Relaxed structures: Ru(0001) on ZrO2(001) (baddeleyite structure)

The metal film is strained to fit the substrate, and the learned potential PET-MAD placed it. DFT then relaxed the substrate's upper half and the film's two nearest planes, with the rest of the film rigid.

The substrate's slab alone (48 O and 24 Zr atoms), relaxed in r2SCAN+rVV10:
72
Lattice="5.1307 5.2324 0 -10.2613 5.2324 0 0 0 29.2623" pbc="T T F"
O -8.759 6.755 5.5
O -3.629 6.755 5.5
O 1.502 6.755 5.5
O -6.431 4.196 5.853
O -1.3 4.196 5.853
O 3.831 4.196 5.853
Zr -9.981 5.473 6.418
Zr -4.851 5.473 6.418
Zr 0.28 5.473 6.418
Zr -2.474 2.785 6.655
Zr 2.656 2.785 6.655
Zr -2.475 8.018 6.655
O -0.965 1.551 7.164
O -6.096 6.784 7.164
O -0.965 6.784 7.164
O -4.058 3.913 7.59
O 1.073 3.913 7.59
O -4.058 9.145 7.59
O -8.831 6.456 8.071
O -3.7 6.456 8.071
O 1.43 6.456 8.071
O -6.849 3.55 8.598
O -1.718 3.55 8.598
O 3.413 3.55 8.598
Zr -0.045 2.394 9.004
Zr -5.176 7.626 9.004
Zr -0.045 7.626 9.004
Zr -8.047 4.996 9.369
Zr -2.917 4.996 9.369
Zr 2.214 4.996 9.369
O -1.259 0.945 9.763
O -6.39 6.177 9.763
O -1.259 6.177 9.763
O -4.507 3.881 10.402
O 0.624 3.881 10.402
O -4.507 9.114 10.402
O 1.077 1.329 10.714
O -4.054 6.562 10.714
O 1.077 6.562 10.714
O -7.26 4.274 11.239
O -2.129 4.274 11.239
O 3.002 4.274 11.239
Zr -5.622 5.469 11.675
Zr -0.491 5.469 11.675
Zr 4.639 5.469 11.675
Zr -3.353 2.849 12.033
Zr 1.778 2.849 12.033
Zr -3.353 8.081 12.033
O -1.694 1.673 12.448
O -6.825 6.905 12.448
O -1.694 6.905 12.448
O -4.825 4.016 12.957
O 0.306 4.016 12.957
O -4.825 9.249 12.957
O 0.647 1.33 13.477
O -4.484 6.562 13.477
O 0.647 6.562 13.477
O -2.425 3.705 13.861
O 2.706 3.705 13.861
O -2.425 8.937 13.861
Zr -0.931 2.454 14.391
Zr -6.062 7.686 14.391
Zr -0.931 7.686 14.391
Zr -8.808 5.004 14.624
Zr -3.678 5.004 14.624
Zr 1.453 5.004 14.624
O -7.24 6.287 15.202
O -2.109 6.287 15.202
O 3.021 6.287 15.202
O -4.904 3.724 15.535
O 0.226 3.724 15.535
O -4.904 8.956 15.535

The strained film alone (52 Ru atoms), relaxed in r2SCAN+rVV10:
52
Lattice="5.1307 5.2324 0 -10.2613 5.2324 0 0 0 29.2623" pbc="T T F"
Ru -2.696 2.542 17.85
Ru 0.066 2.945 17.85
Ru 2.829 3.347 17.85
Ru -7.038 4.152 17.85
Ru -4.275 4.555 17.85
Ru -1.512 4.957 17.85
Ru 1.25 5.36 17.85
Ru 4.013 5.762 17.85
Ru -8.616 6.165 17.85
Ru -5.854 6.567 17.85
Ru -3.091 6.97 17.85
Ru -0.329 7.372 17.85
Ru -4.67 8.982 17.85
Ru -1.216 2.05 19.914
Ru 1.546 2.453 19.914
Ru -5.558 3.66 19.914
Ru -2.795 4.063 19.914
Ru -0.032 4.465 19.914
Ru 2.73 4.868 19.914
Ru -9.899 5.27 19.914
Ru -7.136 5.673 19.914
Ru -4.374 6.075 19.914
Ru -1.611 6.478 19.914
Ru 1.152 6.88 19.914
Ru -5.952 8.088 19.914
Ru -3.19 8.49 19.914
Ru -2.683 2.539 22.053
Ru 0.08 2.942 22.053
Ru 2.842 3.344 22.053
Ru -7.024 4.149 22.053
Ru -4.262 4.552 22.053
Ru -1.499 4.954 22.053
Ru 1.264 5.357 22.053
Ru 4.026 5.759 22.053
Ru -8.603 6.161 22.053
Ru -5.84 6.564 22.053
Ru -3.078 6.966 22.053
Ru -0.315 7.369 22.053
Ru -4.656 8.979 22.053
Ru -1.236 2.002 24.181
Ru 1.527 2.405 24.181
Ru -5.577 3.612 24.181
Ru -2.815 4.015 24.181
Ru -0.052 4.417 24.181
Ru 2.711 4.82 24.181
Ru -9.919 5.222 24.181
Ru -7.156 5.625 24.181
Ru -4.393 6.027 24.181
Ru -1.631 6.43 24.181
Ru 1.132 6.832 24.181
Ru -5.972 8.04 24.181
Ru -3.209 8.442 24.181
